Relaxed structures from a DFT study of interstitial Cl at the Lomer edge dislocation in Si (Fd-3m)

They can include metastable forms and reference structures, such as a clean host or a free molecule. Learned potentials proposed many of the starting structures, and made any amorphous part.

The defect in the dipole's cell (ClSi560, charge +1), relaxed in r2SCAN:
561
Lattice="19.118 -19.3038 -1.9265 19.1181 19.3038 1.9234 0 0 15.3992" pbc="T T T"
Si 29.406 -4.663 -0.067
Si 19.205 -17.248 -0.002
Si 21.222 -15.865 -0.002
Si 17.393 -15.843 -0.002
Si 15.891 -11.689 -0.001
Si 19.629 -11.742 -0.002
Si 23.471 -11.732 -0.003
Si 12.126 -11.561 -0.001
Si 25.452 -10.369 -0.004
Si 10.196 -10.295 -0.001
Si 14.05 -10.298 -0.001
Si 17.781 -10.326 -0.001
Si 21.552 -10.347 -0.002
Si 8.281 -6.476 -0.001
Si 12.118 -6.476 -0.001
Si 15.825 -6.315 -0.002
Si 19.527 -6.197 -0.002
Si 23.394 -6.17 -0.004
Si 31.358 -6.099 -0.029
Si 27.369 -6.04 0.01
Si 10.2 -5.24 -0.001
Si 6.501 -5.025 -0.001
Si 13.899 -5.026 -0.001
Si 17.574 -4.817 -0.002
Si 21.388 -4.802 -0.003
Si 33.402 -4.76 -0.017
Si 25.289 -4.74 -0.023
Si 9.005 -1.246 -0.001
Si 11.384 -1.248 -0.001
Si 5.423 -0.764 -0.001
Si 14.96 -0.765 -0.002
Si 1.559 -0.708 -0.003
Si 18.813 -0.704 -0.005
Si 35.932 -0.666 -0.009
Si 22.657 -0.646 -0.019
Si 31.997 -0.556 -0.01
Si 18.869 -18.59 1.926
Si 17.581 -14.488 1.923
Si 21.398 -14.495 1.923
Si 19.533 -13.109 1.923
Si 23.399 -13.135 1.923
Si 15.82 -13.004 1.922
Si 10.198 -9.015 1.924
Si 14.051 -9.014 1.924
Si 17.781 -8.989 1.923
Si 21.551 -8.956 1.922
Si 25.45 -8.936 1.923
Si 29.326 -8.935 1.923
Si 8.268 -7.749 1.925
Si 12.129 -7.75 1.924
Si 15.893 -7.626 1.924
Si 19.625 -7.565 1.923
Si 23.471 -7.57 1.922
Si 27.386 -7.496 1.923
Si 10.2 -3.995 1.924
Si 6.598 -3.726 1.924
Si 13.801 -3.726 1.924
Si 17.368 -3.463 1.923
Si 29.943 -3.475 1.922
Si 21.164 -3.435 1.923
Si 25.019 -3.394 1.923
Si 33.681 -3.401 1.922
Si 8.514 -2.48 1.924
Si 11.884 -2.478 1.925
Si 5.011 -2.097 1.925
Si 15.388 -2.096 1.923
Si 19.161 -2.043 1.924
Si 22.969 -1.983 1.923
Si 31.867 -1.956 1.922
Si 35.689 -2.023 1.922
Cl 28.632 -1.697 1.931
Si 26.361 -1.512 1.924
Si 7.942 1.896 1.924
Si 12.44 1.896 1.924
Si 3.945 2.023 1.925
Si 16.431 2.027 1.924
Si 20.278 2.069 1.923
Si 34.524 2.099 1.922
Si 24.037 2.162 1.923
Si 27.596 2.503 1.922
Si 30.975 2.451 1.923
Si 10.191 3.113 1.924
Si 6.048 3.345 1.924
Si 14.331 3.346 1.924
Si 18.267 3.446 1.924
Si 22.064 3.504 1.924
Si 25.674 3.744 1.923
Si 32.904 3.7 1.922
Si 29.306 3.992 1.923
Si 8.26 7.484 1.924
Si 12.134 7.481 1.923
Si 16.041 7.567 1.923
Si 19.873 7.574 1.923
Si 23.611 7.63 1.923
Si 27.381 7.746 1.923
Si 10.199 8.924 1.922
Si 14.065 8.926 1.92
Si 17.954 8.962 1.922
Si 21.723 8.989 1.923
Si 25.459 9.011 1.923
Si 23.695 12.99 1.922
Si 16.157 13.115 1.914
Si 20.001 13.103 1.92
Si 18.146 14.494 1.92
Si 21.948 14.488 1.923
Si 21.223 -15.865 3.849
Si 17.396 -15.843 3.848
Si 15.89 -11.69 3.847
Si 19.629 -11.742 3.848
Si 23.471 -11.732 3.848
Si 12.127 -11.562 3.849
Si 25.452 -10.369 3.849
Si 10.197 -10.295 3.849
Si 14.05 -10.298 3.849
Si 17.78 -10.326 3.848
Si 21.552 -10.347 3.848
Si 8.282 -6.475 3.85
Si 12.119 -6.476 3.849
Si 15.826 -6.315 3.849
Si 19.527 -6.198 3.848
Si 23.394 -6.17 3.849
Si 27.37 -6.04 3.835
Si 10.2 -5.239 3.849
Si 13.9 -5.026 3.849
Si 17.574 -4.817 3.849
Si 21.388 -4.803 3.849
Si 9.005 -1.246 3.849
Si 11.384 -1.248 3.85
Si 14.96 -0.765 3.849
Si 7.553 0.546 3.85
Si 12.832 0.547 3.849
Si 16.759 0.675 3.85
Si 34.119 0.765 3.847
Si 30.476 1.198 3.837
Si 28.076 1.262 3.842
Si 10.193 4.573 3.849
Si 6.172 4.742 3.849
Si 14.212 4.742 3.85
Si 33.008 5.009 3.844
Si 29.31 5.237 3.848
Si 8.233 6.037 3.849
Si 12.153 6.036 3.849
Si 16.103 6.169 3.85
Si 27.39 6.473 3.848
Si 31.233 6.468 3.847
Si 17.969 10.346 3.849
Si 21.732 10.321 3.849
Si 25.463 10.293 3.849
Si 14.082 10.353 3.849
Si 16.056 11.729 3.849
Si 19.891 11.743 3.849
Si 23.621 11.681 3.848
Si 12.16 11.793 3.849
Si 22.156 15.84 3.849
Si 18.377 15.854 3.849
Si 20.36 17.252 3.848
Si 19.208 -17.247 3.85
Si 31.358 -6.101 3.875
Si 6.502 -5.024 3.85
Si 33.401 -4.76 3.861
Si 25.289 -4.741 3.868
Si 29.408 -4.664 3.911
Si 5.423 -0.764 3.851
Si 1.559 -0.708 3.852
Si 18.813 -0.704 3.852
Si 35.932 -0.666 3.853
Si 22.657 -0.645 3.866
Si 31.997 -0.557 3.854
Si 3.617 0.67 3.851
Si 20.608 0.728 3.852
Si 24.372 0.887 3.903
Si 18.1 4.814 3.85
Si 21.902 4.847 3.855
Si 25.596 5.037 3.852
Si 19.956 6.214 3.851
Si 23.669 6.323 3.85
Si 26.436 -0.37 3.967
Si 18.859 -18.592 5.774
Si 17.581 -14.488 5.773
Si 21.399 -14.495 5.773
Si 19.533 -13.109 5.773
Si 23.399 -13.134 5.773
Si 15.821 -13.004 5.771
Si 10.199 -9.015 5.774
Si 14.051 -9.015 5.774
Si 17.78 -8.99 5.773
Si 21.55 -8.957 5.773
Si 25.453 -8.93 5.77
Si 29.321 -8.928 5.773
Si 8.269 -7.748 5.775
Si 12.13 -7.75 5.774
Si 15.893 -7.627 5.774
Si 19.624 -7.565 5.773
Si 23.468 -7.57 5.775
Si 27.384 -7.478 5.773
Si 10.197 -3.994 5.774
Si 6.589 -3.724 5.775
Si 13.803 -3.726 5.774
Si 17.379 -3.461 5.774
Si 21.196 -3.435 5.775
Si 25.135 -3.332 5.779
Si 33.49 -3.347 5.776
Si 29.329 -3.088 5.755
Si 8.509 -2.479 5.774
Si 11.884 -2.479 5.775
Si 4.996 -2.097 5.775
Si 15.394 -2.097 5.774
Si 19.181 -2.049 5.774
Si 23.027 -2.01 5.776
Si 35.59 -2.02 5.775
Si 27.009 -1.874 5.756
Si 31.594 -1.9 5.775
Si 7.942 1.896 5.775
Si 12.44 1.896 5.775
Si 3.945 2.023 5.776
Si 16.433 2.026 5.776
Si 20.281 2.068 5.78
Si 34.528 2.098 5.773
Si 24.029 2.176 5.828
Si 30.989 2.449 5.757
Si 27.607 2.49 5.776
Si 10.191 3.112 5.775
Si 6.049 3.345 5.775
Si 14.332 3.345 5.776
Si 18.269 3.445 5.777
Si 22.059 3.512 5.795
Si 25.685 3.739 5.779
Si 32.912 3.704 5.765
Si 29.313 3.985 5.768
Si 8.26 7.484 5.774
Si 12.134 7.481 5.776
Si 16.042 7.567 5.776
Si 19.874 7.574 5.778
Si 23.612 7.631 5.776
Si 27.383 7.747 5.774
Si 10.199 8.924 5.777
Si 14.065 8.926 5.778
Si 17.954 8.962 5.777
Si 21.723 8.99 5.775
Si 25.46 9.011 5.774
Si 23.695 12.991 5.774
Si 16.156 13.117 5.784
Si 20.001 13.104 5.777
Si 18.146 14.495 5.777
Si 21.948 14.488 5.774
Si 19.205 -17.248 7.698
Si 21.221 -15.865 7.698
Si 17.394 -15.844 7.698
Si 15.89 -11.692 7.698
Si 19.628 -11.742 7.698
Si 23.472 -11.73 7.697
Si 12.128 -11.564 7.699
Si 25.452 -10.364 7.698
Si 10.2 -10.294 7.699
Si 14.051 -10.3 7.699
Si 17.779 -10.328 7.698
Si 21.551 -10.347 7.698
Si 8.278 -6.474 7.699
Si 12.116 -6.476 7.699
Si 15.824 -6.315 7.699
Si 19.524 -6.198 7.698
Si 23.39 -6.165 7.698
Si 27.349 -6.025 7.694
Si 31.282 -6.029 7.695
Si 10.197 -5.239 7.699
Si 6.496 -5.024 7.7
Si 13.898 -5.026 7.699
Si 17.573 -4.818 7.698
Si 21.386 -4.807 7.699
Si 25.28 -4.737 7.699
Si 33.349 -4.742 7.7
Si 29.31 -4.56 7.688
Si 9.005 -1.246 7.699
Si 11.385 -1.247 7.7
Si 5.418 -0.765 7.7
Si 14.968 -0.765 7.699
Si 1.55 -0.709 7.7
Si 18.834 -0.706 7.7
Si 22.702 -0.658 7.702
Si 35.914 -0.666 7.699
Si 26.644 -0.53 7.697
Si 31.968 -0.545 7.7
Si 7.55 0.545 7.699
Si 12.836 0.546 7.699
Si 3.611 0.669 7.7
Si 16.772 0.671 7.699
Si 20.639 0.718 7.699
Si 24.502 0.783 7.701
Si 34.104 0.764 7.697
Si 28.113 1.247 7.694
Si 30.497 1.235 7.695
Si 10.193 4.573 7.7
Si 6.172 4.742 7.699
Si 14.212 4.742 7.701
Si 18.102 4.814 7.702
Si 21.901 4.85 7.717
Si 25.605 5.036 7.703
Si 33.011 5.009 7.692
Si 29.314 5.23 7.695
Si 8.233 6.038 7.7
Si 12.153 6.036 7.701
Si 16.104 6.169 7.702
Si 19.955 6.217 7.707
Si 23.674 6.319 7.701
Si 27.396 6.472 7.698
Si 31.234 6.466 7.696
Si 14.084 10.348 7.712
Si 17.968 10.347 7.703
Si 21.732 10.322 7.701
Si 25.465 10.293 7.699
Si 16.056 11.725 7.708
Si 19.891 11.742 7.702
Si 23.622 11.681 7.7
Si 12.165 11.786 7.726
Si 22.13 15.844 7.699
Si 18.31 15.867 7.7
Si 20.323 17.252 7.699
Si 18.859 -18.592 9.622
Si 17.582 -14.488 9.622
Si 21.399 -14.494 9.622
Si 19.533 -13.109 9.622
Si 23.4 -13.132 9.622
Si 15.822 -13.004 9.626
Si 10.198 -9.014 9.624
Si 14.05 -9.015 9.623
Si 17.779 -8.991 9.623
Si 21.549 -8.956 9.622
Si 25.449 -8.927 9.622
Si 29.313 -8.92 9.622
Si 8.267 -7.748 9.624
Si 12.128 -7.75 9.624
Si 15.892 -7.627 9.623
Si 19.622 -7.567 9.622
Si 23.466 -7.568 9.622
Si 27.377 -7.474 9.622
Si 10.196 -3.994 9.624
Si 6.587 -3.723 9.624
Si 13.804 -3.725 9.623
Si 17.382 -3.461 9.623
Si 21.205 -3.434 9.622
Si 25.153 -3.335 9.622
Si 33.472 -3.342 9.622
Si 29.313 -3.099 9.621
Si 8.508 -2.478 9.624
Si 11.884 -2.479 9.624
Si 4.993 -2.098 9.624
Si 15.396 -2.098 9.623
Si 19.188 -2.051 9.623
Si 23.043 -2.016 9.623
Si 35.579 -2.021 9.622
Si 27.045 -1.887 9.622
Si 31.575 -1.897 9.622
Si 7.942 1.896 9.624
Si 12.443 1.895 9.624
Si 3.943 2.022 9.624
Si 16.44 2.024 9.623
Si 20.295 2.061 9.623
Si 24.088 2.115 9.623
Si 34.525 2.098 9.621
Si 27.616 2.479 9.622
Si 30.997 2.468 9.622
Si 10.192 3.111 9.624
Si 6.048 3.344 9.624
Si 14.336 3.344 9.624
Si 18.28 3.44 9.623
Si 22.098 3.474 9.623
Si 25.696 3.727 9.622
Si 32.92 3.713 9.622
Si 29.312 3.987 9.622
Si 8.259 7.487 9.624
Si 12.131 7.484 9.625
Si 16.041 7.567 9.629
Si 19.868 7.583 9.626
Si 23.614 7.632 9.624
Si 27.388 7.746 9.623
Si 10.195 8.929 9.626
Si 14.064 8.925 9.634
Si 17.95 8.966 9.628
Si 21.724 8.989 9.625
Si 25.464 9.01 9.623
Si 23.688 12.994 9.623
Si 16.122 13.136 9.626
Si 19.985 13.11 9.624
Si 18.122 14.498 9.624
Si 21.937 14.488 9.624
Si 19.208 -17.247 11.546
Si 21.223 -15.865 11.546
Si 17.396 -15.843 11.547
Si 19.628 -11.742 11.548
Si 23.471 -11.73 11.547
Si 12.127 -11.562 11.548
Si 25.452 -10.364 11.546
Si 10.197 -10.295 11.549
Si 14.05 -10.299 11.548
Si 17.78 -10.326 11.549
Si 21.551 -10.347 11.547
Si 8.278 -6.474 11.549
Si 12.116 -6.475 11.548
Si 15.824 -6.315 11.548
Si 19.524 -6.198 11.547
Si 23.39 -6.165 11.546
Si 27.349 -6.025 11.55
Si 31.282 -6.029 11.549
Si 10.197 -5.239 11.549
Si 6.496 -5.024 11.549
Si 13.898 -5.026 11.548
Si 17.573 -4.818 11.547
Si 21.386 -4.807 11.546
Si 25.28 -4.737 11.545
Si 33.349 -4.742 11.545
Si 9.005 -1.246 11.548
Si 11.385 -1.247 11.549
Si 5.418 -0.765 11.549
Si 14.969 -0.765 11.547
Si 1.55 -0.709 11.548
Si 18.835 -0.707 11.547
Si 22.702 -0.657 11.544
Si 35.914 -0.666 11.544
Si 26.645 -0.53 11.548
Si 31.968 -0.544 11.544
Si 7.55 0.545 11.549
Si 12.836 0.545 11.548
Si 3.611 0.669 11.549
Si 16.772 0.671 11.548
Si 20.639 0.718 11.546
Si 24.502 0.783 11.544
Si 34.104 0.764 11.546
Si 28.113 1.247 11.549
Si 30.497 1.235 11.55
Si 10.192 4.573 11.548
Si 6.172 4.743 11.548
Si 14.212 4.742 11.548
Si 18.105 4.81 11.546
Si 21.902 4.849 11.53
Si 25.606 5.035 11.543
Si 29.315 5.23 11.549
Si 8.232 6.038 11.548
Si 12.151 6.036 11.548
Si 16.107 6.162 11.548
Si 19.957 6.214 11.54
Si 23.676 6.318 11.545
Si 27.397 6.471 11.547
Si 31.235 6.466 11.547
Si 21.727 10.325 11.547
Si 25.462 10.294 11.547
Si 14.061 10.374 11.549
Si 17.958 10.354 11.549
Si 16.042 11.737 11.549
Si 19.884 11.745 11.548
Si 23.619 11.682 11.547
Si 12.131 11.828 11.549
Si 22.126 15.844 11.548
Si 18.301 15.869 11.548
Si 20.317 17.251 11.548
Si 15.89 -11.69 11.55
Si 29.31 -4.56 11.554
Si 33.011 5.009 11.552
Si 24.03 2.176 13.418
Si 18.869 -18.59 13.47
Si 17.581 -14.488 13.473
Si 21.398 -14.495 13.472
Si 19.533 -13.109 13.472
Si 23.399 -13.134 13.471
Si 15.82 -13.004 13.475
Si 10.198 -9.015 13.473
Si 14.05 -9.015 13.473
Si 17.781 -8.989 13.473
Si 21.55 -8.957 13.472
Si 25.453 -8.93 13.474
Si 29.321 -8.928 13.471
Si 8.268 -7.749 13.473
Si 12.129 -7.75 13.473
Si 15.893 -7.627 13.473
Si 19.625 -7.564 13.472
Si 23.468 -7.57 13.469
Si 27.384 -7.478 13.471
Si 10.197 -3.994 13.473
Si 6.589 -3.724 13.473
Si 13.803 -3.726 13.473
Si 17.379 -3.461 13.471
Si 21.196 -3.435 13.47
Si 25.134 -3.332 13.465
Si 33.49 -3.347 13.468
Si 29.329 -3.087 13.488
Si 8.509 -2.479 13.473
Si 11.884 -2.479 13.474
Si 4.996 -2.098 13.474
Si 15.394 -2.097 13.473
Si 19.181 -2.049 13.472
Si 23.027 -2.01 13.469
Si 35.59 -2.02 13.469
Si 27.008 -1.874 13.488
Si 31.594 -1.9 13.469
Si 7.942 1.896 13.473
Si 12.44 1.895 13.472
Si 3.945 2.023 13.473
Si 16.433 2.025 13.471
Si 20.282 2.067 13.466
Si 34.528 2.098 13.469
Si 30.99 2.449 13.488
Si 27.607 2.49 13.468
Si 10.191 3.112 13.473
Si 6.049 3.345 13.473
Si 14.332 3.344 13.472
Si 18.271 3.443 13.472
Si 22.06 3.511 13.452
Si 25.686 3.738 13.467
Si 32.912 3.704 13.479
Si 29.313 3.985 13.476
Si 8.258 7.486 13.473
Si 12.131 7.484 13.472
Si 16.041 7.566 13.468
Si 19.875 7.573 13.468
Si 23.612 7.63 13.469
Si 27.383 7.746 13.471
Si 10.195 8.929 13.471
Si 14.064 8.925 13.463
Si 17.955 8.959 13.468
Si 21.724 8.988 13.47
Si 25.46 9.01 13.471
Si 23.688 12.993 13.472
Si 16.122 13.137 13.472
Si 19.985 13.11 13.473
Si 18.123 14.498 13.472
Si 21.937 14.488 13.473
Si 26.437 -0.371 15.279
Si 24.372 0.886 15.343
Si 7.552 0.546 15.398
Si 12.832 0.547 15.398
Si 3.617 0.67 15.398
Si 16.759 0.674 15.397
Si 20.609 0.726 15.395
Si 34.119 0.765 15.395
Si 30.476 1.198 15.408
Si 28.076 1.262 15.402
Si 10.192 4.573 15.398
Si 6.172 4.742 15.398
Si 14.212 4.742 15.397
Si 18.1 4.814 15.396
Si 21.902 4.846 15.392
Si 25.596 5.037 15.393
Si 33.008 5.009 15.4
Si 29.31 5.237 15.397
Si 8.233 6.038 15.397
Si 12.152 6.036 15.396
Si 16.103 6.169 15.396
Si 19.956 6.214 15.395
Si 23.669 6.322 15.395
Si 27.39 6.473 15.397
Si 31.232 6.468 15.397
Si 14.084 10.348 15.386
Si 17.97 10.343 15.393
Si 21.732 10.32 15.395
Si 25.463 10.292 15.396
Si 16.057 11.723 15.388
Si 19.891 11.74 15.395
Si 23.621 11.68 15.396
Si 12.165 11.787 15.372
Si 22.13 15.843 15.397
Si 18.311 15.867 15.396
Si 20.323 17.252 15.396
